Relaxed structures from a DFT study of Ru(PF2)2(PF3)2 adsorbed on Ru(0001)

They can include metastable forms and reference structures, such as a clean host or a free molecule. Learned potentials proposed many of the starting structures, and made any amorphous part.

A slab (F10P4Ru101), relaxed in rev-vdW-DF2 with the first 50 atoms held:
115
Lattice="13.5531 0 0 -6.7765 11.7373 0 0 0 25" pbc="T T F"
Ru 0 1.565 6
Ru 2.711 1.565 6
Ru 5.421 1.565 6
Ru 8.132 1.565 6
Ru 10.842 1.565 6
Ru -1.355 3.912 6
Ru 1.355 3.912 6
Ru 4.066 3.912 6
Ru 6.777 3.912 6
Ru 9.487 3.912 6
Ru -2.711 6.26 6
Ru 0 6.26 6
Ru 2.711 6.26 6
Ru 5.421 6.26 6
Ru 8.132 6.26 6
Ru -4.066 8.607 6
Ru -1.355 8.607 6
Ru 1.355 8.607 6
Ru 4.066 8.607 6
Ru 6.776 8.607 6
Ru -5.421 10.955 6
Ru -2.711 10.955 6
Ru 0 10.955 6
Ru 2.711 10.955 6
Ru 5.421 10.955 6
Ru 1.355 0.782 8.138
Ru 4.066 0.782 8.138
Ru 6.777 0.782 8.138
Ru 9.487 0.782 8.138
Ru 12.198 0.782 8.138
Ru 0 3.13 8.138
Ru 2.711 3.13 8.138
Ru 5.421 3.13 8.138
Ru 8.132 3.13 8.138
Ru 10.843 3.13 8.138
Ru -1.355 5.477 8.138
Ru 1.355 5.477 8.138
Ru 4.066 5.477 8.138
Ru 6.777 5.477 8.138
Ru 9.487 5.477 8.138
Ru -2.711 7.825 8.138
Ru 0 7.825 8.138
Ru 2.711 7.825 8.138
Ru 5.421 7.825 8.138
Ru 8.132 7.825 8.138
Ru -4.066 10.172 8.138
Ru -1.355 10.172 8.138
Ru 1.355 10.172 8.138
Ru 4.066 10.172 8.138
Ru 6.777 10.172 8.138
Ru -0.003 1.565 10.279
Ru 2.707 1.568 10.275
Ru 5.416 1.565 10.254
Ru 8.12 1.556 10.26
Ru 10.843 1.567 10.29
Ru -1.345 3.919 10.277
Ru 1.351 3.91 10.281
Ru 4.051 3.92 10.252
Ru 6.773 3.918 10.268
Ru 9.486 3.915 10.281
Ru -2.714 6.26 10.278
Ru -0.006 6.259 10.282
Ru 2.715 6.263 10.281
Ru 5.421 6.259 10.284
Ru 8.134 6.267 10.285
Ru -4.07 8.609 10.277
Ru -1.356 8.607 10.274
Ru 1.354 8.592 10.25
Ru 4.064 8.609 10.28
Ru 6.779 8.611 10.274
Ru -5.423 10.954 10.277
Ru -2.713 10.956 10.281
Ru -0.004 10.953 10.256
Ru 2.716 10.953 10.263
Ru 5.426 10.958 10.283
Ru 1.356 0.783 12.343
Ru 4.057 0.776 12.335
Ru 12.216 0.776 12.341
Ru 0.021 3.132 12.339
Ru 2.707 3.128 12.338
Ru 10.864 3.147 12.349
Ru -1.342 5.495 12.336
Ru 1.356 5.478 12.337
Ru 4.053 5.489 12.338
Ru 9.491 5.504 12.333
Ru -2.709 7.826 12.342
Ru -0.006 7.822 12.335
Ru 2.718 7.814 12.336
Ru 5.423 7.83 12.339
Ru 8.136 7.835 12.343
Ru -4.056 10.179 12.34
Ru -1.372 10.172 12.336
Ru 4.1 10.162 12.346
Ru 6.782 10.174 12.345
Ru 6.744 0.769 12.388
Ru 9.488 0.793 12.367
Ru 8.149 3.112 12.359
Ru 5.425 3.152 12.362
Ru 6.785 5.512 12.354
Ru 1.377 10.163 12.354
P 6.43 3.138 14.407
P 1.67 10.982 14.449
Ru 8.115 1.536 14.648
F 10.864 3.424 14.848
F 6.797 4.647 14.958
F 3.045 10.471 15.152
F 5.273 2.934 15.531
F 0.717 10.165 15.478
P 9.949 2.3 15.574
F 11.138 1.316 15.904
P 7.271 1.125 16.672
F 5.881 0.418 16.829
F 9.906 3.035 16.972
F 8.112 0.221 17.646
F 7.039 2.331 17.65

A slab (F10P4Ru101), relaxed in rev-vdW-DF2 with the first 50 atoms held:
115
Lattice="13.5531 0 0 -6.7765 11.7373 0 0 0 25" pbc="T T F"
Ru 0 1.565 6
Ru 2.711 1.565 6
Ru 5.421 1.565 6
Ru 8.132 1.565 6
Ru 10.842 1.565 6
Ru -1.355 3.912 6
Ru 1.355 3.912 6
Ru 4.066 3.912 6
Ru 6.777 3.912 6
Ru 9.487 3.912 6
Ru -2.711 6.26 6
Ru 0 6.26 6
Ru 2.711 6.26 6
Ru 5.421 6.26 6
Ru 8.132 6.26 6
Ru -4.066 8.607 6
Ru -1.355 8.607 6
Ru 1.355 8.607 6
Ru 4.066 8.607 6
Ru 6.776 8.607 6
Ru -5.421 10.955 6
Ru -2.711 10.955 6
Ru 0 10.955 6
Ru 2.711 10.955 6
Ru 5.421 10.955 6
Ru 1.355 0.782 8.138
Ru 4.066 0.782 8.138
Ru 6.777 0.782 8.138
Ru 9.487 0.782 8.138
Ru 12.198 0.782 8.138
Ru 0 3.13 8.138
Ru 2.711 3.13 8.138
Ru 5.421 3.13 8.138
Ru 8.132 3.13 8.138
Ru 10.843 3.13 8.138
Ru -1.355 5.477 8.138
Ru 1.355 5.477 8.138
Ru 4.066 5.477 8.138
Ru 6.777 5.477 8.138
Ru 9.487 5.477 8.138
Ru -2.711 7.825 8.138
Ru 0 7.825 8.138
Ru 2.711 7.825 8.138
Ru 5.421 7.825 8.138
Ru 8.132 7.825 8.138
Ru -4.066 10.172 8.138
Ru -1.355 10.172 8.138
Ru 1.355 10.172 8.138
Ru 4.066 10.172 8.138
Ru 6.777 10.172 8.138
Ru -5.421 10.972 10.241
Ru -2.692 10.968 10.245
Ru 0.002 1.564 10.295
Ru 2.704 1.571 10.268
Ru 5.423 1.571 10.258
Ru 8.134 1.565 10.284
Ru 10.835 1.574 10.283
Ru -1.354 3.912 10.28
Ru 1.352 3.911 10.28
Ru 4.064 3.909 10.28
Ru 6.778 3.915 10.287
Ru 9.49 3.913 10.282
Ru -2.71 6.259 10.28
Ru 0 6.261 10.277
Ru 2.711 6.263 10.275
Ru 5.418 6.258 10.261
Ru 8.124 6.259 10.282
Ru -4.064 8.601 10.268
Ru -1.349 8.604 10.283
Ru 1.357 8.604 10.278
Ru 4.06 8.606 10.265
Ru 6.767 8.583 10.262
Ru 0 10.958 10.283
Ru 2.704 10.959 10.28
Ru 5.396 10.961 10.255
Ru 6.785 0.786 12.339
Ru 9.475 0.781 12.344
Ru 12.175 0.796 12.349
Ru 0.004 3.136 12.345
Ru 2.712 3.149 12.344
Ru 5.415 3.133 12.34
Ru 8.133 3.137 12.343
Ru 10.839 3.138 12.345
Ru -1.352 5.475 12.344
Ru 1.36 5.472 12.341
Ru 4.06 5.476 12.34
Ru 6.774 5.455 12.346
Ru 9.483 5.481 12.344
Ru -2.695 7.797 12.339
Ru 0.014 7.821 12.343
Ru 2.71 7.819 12.343
Ru -4.069 10.142 12.288
Ru -1.332 10.153 12.345
Ru 1.353 10.171 12.341
Ru 4.036 10.185 12.329
Ru 6.755 10.181 12.291
Ru 1.338 0.746 12.394
Ru 4.052 0.767 12.394
Ru 5.438 7.84 12.406
Ru 8.177 7.864 12.394
P 6.332 8.695 14.378
P -3.398 11.575 14.391
Ru -5.426 10.325 14.548
F -2.151 10.681 14.988
F 12.269 0.466 15.152
F 5.114 9.235 15.311
F 6.679 7.449 15.362
F 3.444 0.918 15.586
P 0.163 0.055 15.682
F 0.7 1.514 15.926
F -3.738 8.026 16.181
P -4.626 9.312 16.365
F 6.507 11.476 17.164
F -3.683 10.116 17.33
F 7.937 8.764 17.451

A slab (F10P4Ru101), relaxed in rev-vdW-DF2 with the first 50 atoms held:
115
Lattice="13.5531 0 0 -6.7765 11.7373 0 0 0 25" pbc="T T F"
Ru 0 1.565 6
Ru 2.711 1.565 6
Ru 5.421 1.565 6
Ru 8.132 1.565 6
Ru 10.842 1.565 6
Ru -1.355 3.912 6
Ru 1.355 3.912 6
Ru 4.066 3.912 6
Ru 6.777 3.912 6
Ru 9.487 3.912 6
Ru -2.711 6.26 6
Ru 0 6.26 6
Ru 2.711 6.26 6
Ru 5.421 6.26 6
Ru 8.132 6.26 6
Ru -4.066 8.607 6
Ru -1.355 8.607 6
Ru 1.355 8.607 6
Ru 4.066 8.607 6
Ru 6.776 8.607 6
Ru -5.421 10.955 6
Ru -2.711 10.955 6
Ru 0 10.955 6
Ru 2.711 10.955 6
Ru 5.421 10.955 6
Ru 1.355 0.782 8.138
Ru 4.066 0.782 8.138
Ru 6.777 0.782 8.138
Ru 9.487 0.782 8.138
Ru 12.198 0.782 8.138
Ru 0 3.13 8.138
Ru 2.711 3.13 8.138
Ru 5.421 3.13 8.138
Ru 8.132 3.13 8.138
Ru 10.843 3.13 8.138
Ru -1.355 5.477 8.138
Ru 1.355 5.477 8.138
Ru 4.066 5.477 8.138
Ru 6.777 5.477 8.138
Ru 9.487 5.477 8.138
Ru -2.711 7.825 8.138
Ru 0 7.825 8.138
Ru 2.711 7.825 8.138
Ru 5.421 7.825 8.138
Ru 8.132 7.825 8.138
Ru -4.066 10.172 8.138
Ru -1.355 10.172 8.138
Ru 1.355 10.172 8.138
Ru 4.066 10.172 8.138
Ru 6.777 10.172 8.138
Ru 8.144 1.556 10.241
Ru 0.002 10.93 10.246
Ru -0.004 1.564 10.28
Ru 2.707 1.566 10.28
Ru 5.412 1.568 10.267
Ru 10.838 1.563 10.295
Ru -1.346 3.915 10.283
Ru 1.354 3.909 10.282
Ru 4.066 3.921 10.283
Ru 6.758 3.933 10.263
Ru 9.504 3.929 10.254
Ru -2.705 6.263 10.28
Ru -0.003 6.257 10.284
Ru 2.711 6.258 10.286
Ru 5.418 6.265 10.262
Ru 8.131 6.266 10.264
Ru -4.071 8.608 10.278
Ru -1.355 8.605 10.284
Ru 1.358 8.603 10.258
Ru 4.062 8.61 10.28
Ru 6.777 8.606 10.275
Ru -5.422 10.953 10.277
Ru -2.718 10.951 10.283
Ru 2.719 10.957 10.268
Ru 5.421 10.958 10.281
Ru 1.351 0.78 12.342
Ru 4.033 0.786 12.337
Ru 6.749 0.799 12.286
Ru 12.202 0.776 12.346
Ru 0.009 3.13 12.344
Ru 2.716 3.132 12.345
Ru 8.15 3.143 12.292
Ru 10.864 3.139 12.349
Ru -1.352 5.487 12.345
Ru 1.362 5.474 12.343
Ru 4.046 5.493 12.346
Ru 9.512 5.493 12.329
Ru -2.712 7.827 12.341
Ru 0 7.816 12.338
Ru 2.715 7.827 12.34
Ru 5.424 7.832 12.341
Ru 8.126 7.827 12.343
Ru -4.073 10.164 12.343
Ru -1.383 10.162 12.346
Ru 4.082 10.159 12.345
Ru 6.771 10.17 12.342
Ru 9.462 0.818 12.395
Ru 5.437 3.072 12.394
Ru 6.782 5.457 12.405
Ru 1.352 10.193 12.395
P 7.077 4.26 14.38
P 0.864 11.242 14.388
Ru 7.574 1.888 14.547
F -0.541 10.608 14.971
F 10.523 3.216 15.164
F 8.159 5.04 15.31
F 5.827 4.591 15.364
F 1.754 10.644 15.591
P 9.437 2.173 15.688
F 10.425 0.973 15.936
F 4.728 1.588 16.163
P 6.286 1.702 16.356
F 9.374 2.706 17.17
F 6.496 0.476 17.317
F 6.309 2.828 17.448

A slab (F10P4Ru101), relaxed in rev-vdW-DF2 with the first 50 atoms held:
115
Lattice="13.5531 0 0 -6.7765 11.7373 0 0 0 25" pbc="T T F"
Ru 0 1.565 6
Ru 2.711 1.565 6
Ru 5.421 1.565 6
Ru 8.132 1.565 6
Ru 10.842 1.565 6
Ru -1.355 3.912 6
Ru 1.355 3.912 6
Ru 4.066 3.912 6
Ru 6.777 3.912 6
Ru 9.487 3.912 6
Ru -2.711 6.26 6
Ru 0 6.26 6
Ru 2.711 6.26 6
Ru 5.421 6.26 6
Ru 8.132 6.26 6
Ru -4.066 8.607 6
Ru -1.355 8.607 6
Ru 1.355 8.607 6
Ru 4.066 8.607 6
Ru 6.776 8.607 6
Ru -5.421 10.955 6
Ru -2.711 10.955 6
Ru 0 10.955 6
Ru 2.711 10.955 6
Ru 5.421 10.955 6
Ru 1.355 0.782 8.138
Ru 4.066 0.782 8.138
Ru 6.777 0.782 8.138
Ru 9.487 0.782 8.138
Ru 12.198 0.782 8.138
Ru 0 3.13 8.138
Ru 2.711 3.13 8.138
Ru 5.421 3.13 8.138
Ru 8.132 3.13 8.138
Ru 10.843 3.13 8.138
Ru -1.355 5.477 8.138
Ru 1.355 5.477 8.138
Ru 4.066 5.477 8.138
Ru 6.777 5.477 8.138
Ru 9.487 5.477 8.138
Ru -2.711 7.825 8.138
Ru 0 7.825 8.138
Ru 2.711 7.825 8.138
Ru 5.421 7.825 8.138
Ru 8.132 7.825 8.138
Ru -4.066 10.172 8.138
Ru -1.355 10.172 8.138
Ru 1.355 10.172 8.138
Ru 4.066 10.172 8.138
Ru 6.777 10.172 8.138
Ru 6.768 3.905 10.249
Ru 0.001 1.565 10.273
Ru 2.712 1.562 10.275
Ru 5.419 1.564 10.278
Ru 8.139 1.577 10.285
Ru 10.848 1.557 10.28
Ru -1.346 3.909 10.279
Ru 1.356 3.909 10.277
Ru 4.065 3.916 10.274
Ru 9.465 3.922 10.252
Ru -2.717 6.249 10.28
Ru 0.003 6.263 10.278
Ru 2.704 6.258 10.281
Ru 5.405 6.268 10.252
Ru 8.13 6.267 10.255
Ru -4.066 8.611 10.282
Ru -1.355 8.611 10.278
Ru 1.355 8.608 10.278
Ru 4.065 8.614 10.282
Ru 6.773 8.606 10.278
Ru -5.418 10.954 10.275
Ru -2.711 10.954 10.277
Ru -0.002 10.953 10.277
Ru 2.709 10.951 10.279
Ru 5.425 10.956 10.281
Ru 9.483 0.748 12.344
Ru 12.225 0.742 12.345
Ru 1.365 0.778 12.342
Ru 4.072 0.786 12.341
Ru 6.776 0.78 12.337
Ru 0.048 3.123 12.346
Ru 2.72 3.125 12.34
Ru 5.417 3.114 12.336
Ru -1.338 5.505 12.343
Ru 1.359 5.48 12.341
Ru 4.057 5.474 12.337
Ru -2.701 7.829 12.34
Ru 0.001 7.822 12.34
Ru 2.71 7.825 12.34
Ru 5.412 7.834 12.335
Ru 8.148 7.843 12.342
Ru -4.064 10.171 12.342
Ru -1.353 10.172 12.343
Ru 1.354 10.17 12.34
Ru 4.067 10.17 12.343
Ru 6.784 10.168 12.341
Ru 8.119 3.121 12.375
Ru 10.883 3.104 12.413
Ru 6.765 5.484 12.358
Ru 9.503 5.492 12.362
P 11.52 2.926 14.544
P 7.574 5.324 14.459
Ru 9.472 3.944 14.667
F 7.854 6.793 15.118
F -0.774 3.659 15.219
F 11.767 1.538 15.307
F 8.931 0.831 15.538
F 6.46 4.927 15.556
F 6.939 2.112 15.751
P 8.498 2.331 15.812
F -2.732 6.541 16.187
P 10.11 5.154 16.418
F 8.649 2.293 17.384
F -2.41 4.537 17.434
F 9.033 5.618 17.464
